Relaxed structures: Zn0.375Cd0.625Se/Cd0.25Mg0.75Se on InP(001)

Each layer is strained to the substrate's lattice, and an alloy is one quasirandom cell.

A superlattice of the two layers (Cd22Mg17Se48Zn9), relaxed in r2SCAN:
96
Lattice="8.3226 0 0 0 8.3226 0 0 0 36.347" pbc="T T T"
Cd 4.165 0.051 0.805
Zn 8.305 0.07 0.778
Cd 4.17 4.116 0.827
Cd 8.312 4.127 0.787
Se 1.95 0.129 2.247
Se 6.363 0.129 2.278
Se 2.069 4.045 2.4
Se 6.252 4.046 2.429
Zn 2.037 2.042 3.811
Zn 6.281 2.044 3.828
Cd 2.029 6.294 3.767
Cd 6.29 6.294 3.787
Se 4.154 1.951 5.121
Se 0.003 2.074 5.251
Se 4.154 6.346 5.3
Se 0.005 6.235 5.43
Zn 0.001 0.033 6.67
Zn 4.157 0.032 6.664
Zn 0.003 4.114 6.686
Cd 4.159 4.098 6.681
Se 2.078 0.014 8.004
Se 6.242 0.014 8
Se 1.961 4.158 8.146
Se 6.363 4.157 8.142
Cd 2.025 2.032 9.683
Cd 6.298 2.031 9.682
Cd 2.029 6.301 9.693
Cd 6.294 6.301 9.692
Se 4.161 2.067 11.191
Se 4.161 6.251 11.245
Se 0.001 1.95 11.356
Se 0.001 6.377 11.406
Cd 4.159 0.028 12.844
Cd 0.005 4.14 12.82
Cd 4.158 4.13 12.802
Zn 0.004 0.033 12.875
Se 1.982 0.1 14.345
Se 6.341 0.104 14.333
Se 6.233 4.049 14.407
Se 2.092 4.051 14.421
Zn 2.076 2.056 15.846
Zn 6.251 2.058 15.835
Cd 6.244 6.26 15.827
Cd 2.078 6.259 15.851
Se 4.171 2.056 17.21
Se 8.316 2.122 17.204
Se 4.172 6.246 17.443
Se 8.311 6.179 17.433
Mg 4.191 0.051 18.826
Mg 4.184 4.098 18.804
Cd 8.295 0.058 18.858
Mg 8.295 4.089 18.859
Se 2.144 0.026 20.338
Se 2.091 4.122 20.273
Se 6.176 0.028 20.432
Se 6.225 4.12 20.364
Mg 6.237 6.221 21.85
Mg 6.235 2.092 21.924
Cd 2.09 6.219 21.889
Cd 2.09 2.095 21.956
Se 4.232 6.234 23.436
Se 8.257 6.237 23.422
Se 4.227 2.083 23.497
Se 8.261 2.082 23.481
Mg 4.182 4.176 24.942
Mg 8.302 4.177 24.941
Mg 4.181 8.304 24.94
Mg 8.302 8.305 24.938
Se 2.085 4.226 26.389
Se 2.082 8.265 26.401
Se 6.238 4.166 26.453
Se 6.24 8.317 26.463
Mg 6.227 2.087 27.935
Mg 6.225 6.236 27.946
Cd 2.1 2.09 27.951
Mg 2.097 6.239 27.961
Se 8.314 6.175 29.404
Se 4.228 2.095 29.53
Se 8.26 2.143 29.467
Se 4.17 6.233 29.47
Mg 4.192 4.185 31.017
Mg 8.291 4.183 30.996
Mg 4.194 8.305 30.967
Cd 8.286 8.298 30.965
Se 2.065 4.193 32.443
Se 2.13 8.3 32.45
Se 6.26 4.194 32.556
Se 6.185 8.297 32.567
Cd 2.057 2.082 34.022
Mg 6.265 2.08 34.004
Cd 2.055 6.252 34.108
Mg 6.267 6.252 34.096
Se 4.219 2.096 35.502
Se 8.265 1.984 35.589
Se 4.216 6.233 35.617
Se 8.269 6.364 35.708
